Relaxed surfaces of TaC (P63/mmc)

Miller indices refer to the conventional cell with roughly a = 3.1 Å, c = 20.9 Å. A slab's termination, or an adsorbate's site, needn't be the most stable one. Unless it was free, the lattice is the bulk crystal's, which may come from another functional.

A (10-10) slab (32 C and 32 Ta atoms), relaxed in r2SCAN:
64
Lattice="3.1456 0 0 0 20.9819 0 0 0 30.3371" pbc="T T F"
C 0 15.736 7.847
Ta 1.573 14.362 8.545
Ta 1.573 17.11 8.545
C 0 13.005 9.26
C 0 18.468 9.26
C 1.573 15.736 10.243
Ta 1.573 11.863 10.324
Ta 1.573 19.61 10.324
C 0 0.018 11.066
C 0 10.473 11.066
Ta 0 14.323 11.177
Ta 0 17.15 11.177
C 1.573 13.071 12.026
C 1.573 18.402 12.026
Ta 1.573 1.171 12.102
Ta 1.573 9.32 12.102
C 0 2.596 12.818
C 0 7.895 12.818
Ta 0 11.869 12.949
C 0 15.736 12.94
Ta 0 19.603 12.949
C 1.573 0.014 13.773
Ta 1.573 3.743 13.789
Ta 1.573 6.748 13.789
C 1.573 10.477 13.773
Ta 1.573 14.322 13.84
Ta 1.573 17.151 13.84
C 0 5.245 14.599
Ta 0 1.264 14.783
Ta 0 9.227 14.783
C 0 13.113 14.804
C 0 18.36 14.804
C 1.573 2.622 15.533
C 1.573 7.869 15.533
Ta 1.573 11.755 15.554
Ta 1.573 19.718 15.554
C 1.573 15.736 15.738
Ta 0 3.831 16.497
Ta 0 6.66 16.497
Ta 0 14.234 16.548
Ta 0 17.239 16.548
C 0 10.504 16.564
C 0 20.968 16.564
Ta 1.573 1.379 17.388
C 1.573 5.245 17.397
Ta 1.573 9.112 17.388
C 1.573 13.087 17.519
C 1.573 18.386 17.519
Ta 0 11.662 18.236
Ta 0 19.811 18.236
C 0 2.58 18.311
C 0 7.911 18.311
Ta 1.573 3.832 19.16
Ta 1.573 6.659 19.16
C 1.573 10.509 19.271
C 1.573 20.964 19.271
Ta 0 1.372 20.013
Ta 0 9.119 20.013
C 0 5.245 20.094
C 1.573 2.514 21.077
C 1.573 7.977 21.077
Ta 0 3.871 21.792
Ta 0 6.619 21.792
C 1.573 5.245 22.49

A (10-11) slab (32 C and 32 Ta atoms), relaxed in r2SCAN with the first 33 atoms held:
64
Lattice="3.1456 0 0 1.5728 21.158 0 0 0 28.8578" pbc="T T F"
C 3.146 20.106 11.727
C 3.146 6.908 11.845
Ta 1.573 2.737 12.219
Ta 3.146 10.791 12.349
C 1.573 17.428 12.295
Ta 1.573 5.562 12.586
Ta 3.146 0.153 12.8
C 3.146 14.67 12.853
C 1.573 9.351 13.078
C 3.146 4.033 13.303
Ta 3.146 18.55 13.357
Ta 1.573 13.141 13.57
Ta 3.146 7.912 13.807
C 1.573 1.274 13.861
Ta 1.573 15.966 13.937
C 3.146 11.795 14.311
C 1.573 19.755 14.429
C 1.573 6.557 14.547
Ta 3.146 2.386 14.921
C 3.146 17.078 14.997
Ta 1.573 10.44 15.051
Ta 3.146 5.211 15.288
Ta 3.146 20.96 15.501
C 1.573 14.319 15.555
C 3.146 9.001 15.78
C 1.573 3.682 16.005
Ta 1.573 18.199 16.058
Ta 3.146 12.79 16.272
Ta 1.573 7.561 16.509
C 3.146 0.924 16.562
Ta 3.146 15.615 16.638
C 1.573 11.444 17.013
C 3.146 19.404 17.13
C 3.146 15.278 7.818
Ta 1.573 13.831 8.314
Ta 1.573 16.55 8.68
C 3.146 12.386 8.855
C 3.146 17.836 9.538
Ta 1.573 11.128 9.76
C 1.573 14.981 10.184
Ta 1.573 0.447 10.306
C 3.146 9.647 10.35
Ta 1.573 18.857 10.654
Ta 3.146 13.466 10.913
C 3.146 1.68 11.048
Ta 1.573 8.384 11.24
Ta 3.146 16.289 11.296
C 1.573 12.119 11.609
C 3.146 6.227 17.242
Ta 1.573 2.049 17.544
Ta 3.146 9.964 17.62
C 1.573 16.607 17.69
Ta 1.573 4.879 17.948
Ta 1.573 20.55 18.365
C 1.573 8.711 18.512
C 3.146 3.37 18.685
Ta 3.146 17.989 18.68
Ta 3.146 7.226 19.088
C 1.573 0.612 19.309
C 1.573 18.911 19.622
C 1.573 5.973 19.999
Ta 3.146 1.83 20.218
Ta 3.146 4.537 20.544
C 1.573 3.096 21.073

A (20-23) slab (64 C and 64 Ta atoms), relaxed in r2SCAN with the first 71 atoms held:
128
Lattice="3.1456 0 0 1.5728 42.7521 0 0 0 29.3839" pbc="T T F"
Ta 1.573 42.325 11.827
Ta 1.573 4.985 11.956
C 3.146 19.553 12.018
Ta 3.146 28.889 11.986
Ta 3.146 10.218 12.05
Ta 1.573 34.122 12.08
Ta 3.146 39.534 12.209
C 1.573 16.845 12.416
C 3.146 3.413 12.575
C 1.573 27.49 12.639
Ta 1.573 36.919 12.625
C 1.573 8.735 12.686
Ta 3.146 23.304 12.748
C 3.146 32.732 12.734
C 3.146 14.057 12.798
C 1.573 0.625 12.957
Ta 1.573 20.689 13.164
Ta 3.146 7.253 13.323
Ta 3.146 26.1 13.293
Ta 1.573 12.486 13.417
Ta 1.573 31.333 13.387
C 1.573 40.669 13.355
Ta 3.146 17.897 13.546
C 3.146 37.961 13.753
C 1.573 24.529 13.912
C 1.573 5.854 13.976
Ta 1.573 15.282 13.962
C 3.146 29.851 14.023
Ta 3.146 1.667 14.085
C 3.146 11.096 14.071
C 1.573 35.173 14.135
C 3.146 21.741 14.294
Ta 3.146 41.804 14.501
Ta 3.146 4.464 14.63
Ta 1.573 9.697 14.724
C 1.573 19.033 14.692
Ta 1.573 28.368 14.66
Ta 3.146 33.601 14.754
Ta 1.573 39.013 14.883
C 3.146 16.325 15.09
C 1.573 2.892 15.249
C 3.146 26.969 15.313
Ta 3.146 36.398 15.299
C 3.146 8.214 15.36
Ta 1.573 22.783 15.422
C 1.573 32.212 15.408
C 1.573 13.537 15.472
C 3.146 0.104 15.631
Ta 3.146 20.168 15.838
Ta 1.573 6.732 15.997
Ta 1.573 25.58 15.967
C 3.146 40.148 16.029
Ta 3.146 11.965 16.091
Ta 3.146 30.812 16.061
Ta 1.573 17.377 16.22
C 1.573 37.44 16.427
C 3.146 5.333 16.649
Ta 3.146 14.761 16.635
C 3.146 24.008 16.586
C 1.573 10.575 16.745
C 1.573 29.33 16.697
Ta 1.573 1.147 16.759
C 3.146 34.652 16.809
C 1.573 21.22 16.968
Ta 1.573 41.284 17.175
Ta 1.573 3.943 17.304
Ta 3.146 27.848 17.334
Ta 3.146 9.176 17.398
C 3.146 18.512 17.366
Ta 1.573 33.081 17.428
Ta 3.146 38.492 17.557
C 3.146 14.979 7.815
Ta 1.573 13.507 8.214
C 3.146 12.027 8.665
Ta 1.573 16.195 8.753
C 1.573 36.115 9.119
Ta 1.573 10.714 9.488
Ta 3.146 34.638 9.525
C 3.146 17.428 9.69
C 3.146 9.197 9.985
C 1.573 33.155 9.988
Ta 3.146 37.344 10.051
C 1.573 14.536 10.154
C 3.146 1.101 10.495
Ta 3.146 21.139 10.695
Ta 1.573 7.869 10.786
Ta 3.146 12.977 10.783
Ta 3.146 31.835 10.825
Ta 1.573 18.374 10.868
C 1.573 38.559 11.006
C 3.146 6.33 11.243
Ta 3.146 15.771 11.347
C 1.573 30.292 11.275
Ta 1.573 2.055 11.396
C 1.573 11.59 11.394
C 1.573 22.324 11.512
C 3.146 35.677 11.458
C 1.573 15.682 17.747
C 3.146 2.39 17.933
Ta 3.146 22.282 18.017
C 1.573 26.471 17.983
Ta 1.573 35.955 17.973
C 1.573 7.782 18.101
C 3.146 31.737 18.139
C 3.146 42.361 18.331
Ta 3.146 6.227 18.56
Ta 3.146 25.081 18.602
Ta 1.573 30.194 18.599
Ta 1.573 19.578 18.67
C 1.573 39.647 18.715
Ta 3.146 17.003 18.823
C 3.146 36.803 19.125
C 1.573 23.529 19.24
C 1.573 4.932 19.397
C 3.146 28.874 19.402
Ta 3.146 0.69 19.502
C 3.146 20.736 19.689
Ta 3.146 3.447 19.846
C 1.573 17.862 19.821
Ta 3.146 40.624 19.789
Ta 1.573 27.358 19.886
Ta 1.573 38.142 20.205
C 1.573 1.976 20.278
Ta 1.573 21.896 20.672
C 3.146 26.046 20.715
C 3.146 39.086 21.133
Ta 1.573 24.578 21.169
C 3.146 23.106 21.606

A (10-12) slab (32 C and 32 Ta atoms), relaxed in r2SCAN with the first 38 atoms held:
64
Lattice="3.1456 0 0 0 21.6777 0 0 0 30.0044" pbc="T T F"
Ta 0 12.483 12.007
C 0 5.829 12.156
Ta 0 20.686 12.261
Ta 1.573 17.877 12.47
C 1.573 11.056 12.575
Ta 1.573 4.402 12.723
Ta 0 15.241 12.723
Ta 0 9.619 13.14
C 0 2.795 13.244
C 1.573 21.666 13.454
C 1.573 8.1 13.684
C 0 18.939 13.684
C 1.573 16.212 13.914
C 0 13.405 14.123
Ta 0 6.581 14.228
Ta 0 0.96 14.644
Ta 1.573 11.798 14.644
C 1.573 5.145 14.793
Ta 1.573 20.001 14.898
Ta 0 17.192 15.107
C 0 10.371 15.212
Ta 0 3.717 15.36
Ta 1.573 14.556 15.36
Ta 1.573 8.934 15.777
C 1.573 2.11 15.881
C 0 20.982 16.091
C 0 7.415 16.321
C 1.573 18.254 16.321
C 0 15.527 16.551
C 1.573 12.721 16.76
Ta 1.573 5.897 16.864
Ta 1.573 0.275 17.281
Ta 0 11.114 17.281
C 0 4.46 17.429
Ta 0 19.317 17.535
Ta 1.573 16.507 17.743
C 1.573 9.686 17.848
Ta 1.573 3.032 17.997
Ta 0 16.457 7.781
C 1.573 17.58 8.629
C 0 14.794 8.93
Ta 1.573 13.15 9.505
C 0 11.703 9.833
Ta 0 18.542 9.976
Ta 1.573 15.883 10.206
Ta 1.573 10.307 10.613
C 0 8.75 10.999
C 1.573 19.742 10.986
C 0 16.93 11.31
C 1.573 14.029 11.453
Ta 1.573 7.397 11.73
Ta 0 8.118 18.274
C 0 1.487 18.552
C 1.573 20.263 18.694
C 1.573 6.765 19.005
C 0 17.451 19.018
Ta 0 5.208 19.391
Ta 0 21.311 19.798
Ta 1.573 18.651 20.028
C 1.573 3.813 20.172
Ta 0 2.366 20.499
C 1.573 0.722 21.074
C 0 19.614 21.375
Ta 1.573 20.736 22.223
